Relaxed surfaces of SnP2Zn4S3 (I-4m2)

Miller indices refer to the conventional cell with roughly a = 3.9 Å, c = 27.2 Å. A slab's termination, or an adsorbate's site, needn't be the most stable one. Unless it was free, the lattice is the bulk crystal's, which may come from another functional.

A (1 1 10) slab (12 P, 18 S, 6 Sn and 24 Zn atoms), relaxed in r2SCAN:
60
Lattice="5.5318 0 0 0 19.3899 0 0 0 24.2586" pbc="T T F"
P 1.304 3.744 6.946
P 1.277 19 6.872
S 1.383 15.043 7.175
S 1.444 7.454 7.333
S 1.402 11.234 7.321
Sn 2.46 1.72 7.535
Zn 2.381 17.06 7.555
Zn 2.536 5.503 7.779
Zn 2.464 13.158 7.814
Zn 2.501 9.35 7.904
P 4.173 16.945 9.026
Zn 0.173 3.626 9.06
Zn 0.045 15.054 9.082
Sn 0.024 19.034 9.07
Zn 0.114 7.413 9.217
Zn 0.081 11.212 9.22
P 4.241 1.762 9.263
S 4.278 5.505 9.277
S 4.228 13.122 9.269
S 4.253 9.311 9.366
P 1.42 14.994 11.022
S 1.468 3.584 11.096
Sn 2.817 17.076 11.148
Zn 2.839 1.669 11.182
Zn 2.884 5.47 11.195
S 1.482 7.365 11.175
S 1.453 11.167 11.178
Zn 2.818 13.097 11.196
P 1.428 19.16 11.171
Zn 2.856 9.265 11.278
Zn 0.091 3.532 12.981
S 4.219 1.63 13.081
S 4.248 5.432 13.084
Zn 0.118 7.327 13.063
Zn 0.073 11.127 13.077
P 4.194 13.027 13.087
Sn 0.051 15.111 13.111
Zn 0.053 19.09 13.063
S 4.234 9.213 13.162
P 4.186 17.193 13.236
S 1.487 3.486 14.892
Zn 2.847 1.585 15.039
Zn 2.88 5.383 15.041
S 1.512 7.291 14.982
P 1.475 11.035 14.996
S 1.462 19.064 14.989
Zn 2.939 9.17 15.199
Sn 2.79 13.153 15.188
P 1.407 15.241 15.232
Zn 2.811 17.132 15.177
Zn 5.267 3.446 16.355
Zn 5.23 19.028 16.445
Zn 5.302 7.294 16.48
Sn 5.225 11.076 16.723
Zn 5.147 15.127 16.704
S 4.168 1.563 16.937
S 4.21 5.343 16.926
S 4.149 17.143 17.084
P 4.069 9.053 17.312
P 4.043 13.186 17.386

A (001) slab (4 P, 6 S, 2 Sn and 8 Zn atoms), relaxed in r2SCAN with the first 8 atoms held:
20
Lattice="5.5318 0 0 0 5.5318 0 0 0 27.8709" pbc="T T F"
Zn 0 0 12.383
Zn 2.766 2.766 12.383
S 1.383 1.383 13.689
S 4.149 4.149 13.689
Zn 2.766 0 15.019
Zn 0 2.766 15.019
P 4.149 1.383 16.316
P 1.383 4.149 16.316
Zn 0 0 8.229
S 1.498 1.498 8.41
S 4.034 4.034 8.41
Zn 2.766 0 9.754
Zn 0 2.766 9.754
S 4.154 1.378 11.079
S 1.377 4.154 11.079
Sn 0 0 17.884
Sn 2.766 2.766 17.884
P 1.554 1.212 19.5
P 3.977 4.32 19.5
Zn 0 2.766 19.744

A (100) slab (12 P, 18 S, 6 Sn and 24 Zn atoms), relaxed in r2SCAN:
60
Lattice="3.9116 0 0 0 27.1818 0 0 0 24.0589" pbc="T T F"
P 1.956 11.997 6.781
P 1.956 1.533 6.902
S 1.956 17.938 7.027
S 1.956 6.709 7.077
S 1.956 23.05 7.175
Zn 0 10.99 7.494
Zn 0 16.843 7.462
Sn 0 0.198 7.591
Zn 0 5.738 7.645
Zn 0 22.026 7.715
Sn 1.956 13.494 8.715
P 0 15.061 8.935
Zn 1.956 8.005 9.019
Zn 1.956 2.704 9.083
S 0 9.276 9.096
Zn 1.956 19.04 9.056
S 0 4.011 9.157
S 0 20.343 9.239
Zn 1.956 24.261 9.161
P 0 25.567 9.244
P 1.956 12.015 10.828
Zn 0 16.314 10.936
S 1.956 6.657 11.002
Zn 0 10.716 10.959
S 1.956 17.661 10.981
P 1.956 1.485 11.107
Zn 0 5.358 11.144
S 1.956 22.97 11.146
Zn 0 21.646 11.198
Sn 0 27.113 11.271
Sn 1.956 13.522 12.788
Zn 1.956 8.055 12.861
S 0 9.379 12.913
Zn 1.956 18.949 12.915
P 0 15.076 12.952
Zn 1.956 2.723 13.123
S 0 4.071 13.078
S 0 20.248 13.057
Zn 1.956 24.307 13.1
P 0 25.606 13.231
S 1.956 6.752 14.82
P 1.956 11.976 14.815
Zn 0 10.67 14.898
S 1.956 17.602 14.902
Zn 0 5.449 15.003
Zn 0 16.295 14.976
Zn 0 21.596 15.04
S 1.956 22.867 14.963
P 1.956 1.47 15.124
Sn 0 27.085 15.343
Zn 1.956 8.435 16.344
Zn 1.956 19.329 16.414
Sn 1.956 13.789 16.468
Zn 1.956 3.252 16.597
Zn 1.956 24.581 16.565
S 0 9.46 16.884
S 0 4.347 17.032
S 0 20.3 16.981
P 0 15.124 17.157
P 0 25.588 17.278

A (118) slab (20 P, 30 S, 10 Sn and 40 Zn atoms), relaxed in r2SCAN with the first 38 atoms held:
100
Lattice="5.5318 0 0 0 35.0494 0 0 0 25.0052" pbc="T T F"
Zn 0 4.259 10.607
Zn 2.766 21.784 10.607
S 4.149 2.373 10.855
S 1.383 19.898 10.855
Zn 0 0.469 11.088
Zn 2.766 17.993 11.088
P 1.383 16.115 11.342
P 4.149 33.639 11.342
Sn 2.766 14.032 11.43
Sn 0 31.557 11.43
P 1.383 11.95 11.518
P 4.149 29.475 11.518
Zn 2.766 10.071 11.772
Zn 0 27.596 11.772
S 1.383 8.167 12.005
S 4.149 25.691 12.005
Zn 2.766 6.281 12.253
Zn 0 23.806 12.253
S 1.383 4.397 12.503
S 4.149 21.922 12.503
Zn 2.766 2.513 12.752
Zn 0 20.038 12.752
S 1.383 0.627 13
S 4.149 18.152 13
Zn 0 16.247 13.233
Zn 2.766 33.772 13.233
P 4.149 14.368 13.487
P 1.383 31.893 13.487
Sn 0 12.286 13.575
Sn 2.766 29.811 13.575
P 4.149 10.204 13.663
P 1.383 27.729 13.663
Zn 0 8.325 13.917
Zn 2.766 25.85 13.917
S 4.149 6.421 14.15
S 1.383 23.945 14.15
Zn 0 4.535 14.398
Zn 2.766 22.059 14.398
Sn 0.464 34.639 6.686
P 3.992 33.073 7.039
P 2.24 16.49 7.616
S 1.482 11.989 7.667
S 4.069 29.126 7.665
Zn 5.081 31.157 7.861
Zn 2.548 14.08 7.964
S 1.378 8.021 8.159
S 4.098 25.325 8.17
Zn 2.428 10.046 8.406
Zn 5.155 27.311 8.453
S 1.32 4.178 8.671
S 4.031 21.553 8.66
Zn 2.396 6.159 8.944
Zn 5.155 23.497 8.949
P 3.799 17.547 8.963
P 1.277 0.349 9.067
Sn 0.189 15.936 9.196
Sn 2.818 33.405 9.225
Zn 2.435 2.329 9.319
Zn 5.062 19.652 9.278
P 1.368 31.303 9.335
P 4.322 13.815 9.397
Zn 0.079 11.909 9.545
Zn 2.754 29.407 9.582
S 4.205 10.008 9.861
S 1.408 27.45 9.872
Zn 0.016 8.094 10.04
Zn 2.769 25.554 10.055
S 4.184 6.187 10.379
S 1.396 23.658 10.383
S 4.184 2.607 14.626
S 1.396 20.185 14.622
Zn 0.016 0.7 14.965
Zn 2.769 18.29 14.95
S 1.408 16.393 15.133
S 4.205 33.835 15.144
Zn 2.754 14.437 15.423
Zn 0.079 31.934 15.46
P 4.322 30.028 15.608
Zn 2.435 6.465 15.686
P 1.368 12.54 15.67
Zn 5.062 24.191 15.728
Sn 2.818 10.439 15.78
Sn 0.189 27.907 15.809
P 1.277 8.445 15.938
P 3.799 26.296 16.042
Zn 2.396 2.635 16.061
Zn 5.155 20.347 16.056
S 1.32 4.616 16.334
S 4.031 22.29 16.345
Zn 5.155 16.532 16.552
Zn 2.428 33.797 16.599
S 1.378 0.773 16.846
S 4.098 18.519 16.835
Zn 2.548 29.763 17.041
Zn 5.081 12.686 17.144
S 4.069 14.717 17.34
S 1.482 31.854 17.338
P 2.24 27.353 17.389
P 3.992 10.77 17.966
Sn 0.464 9.205 18.319
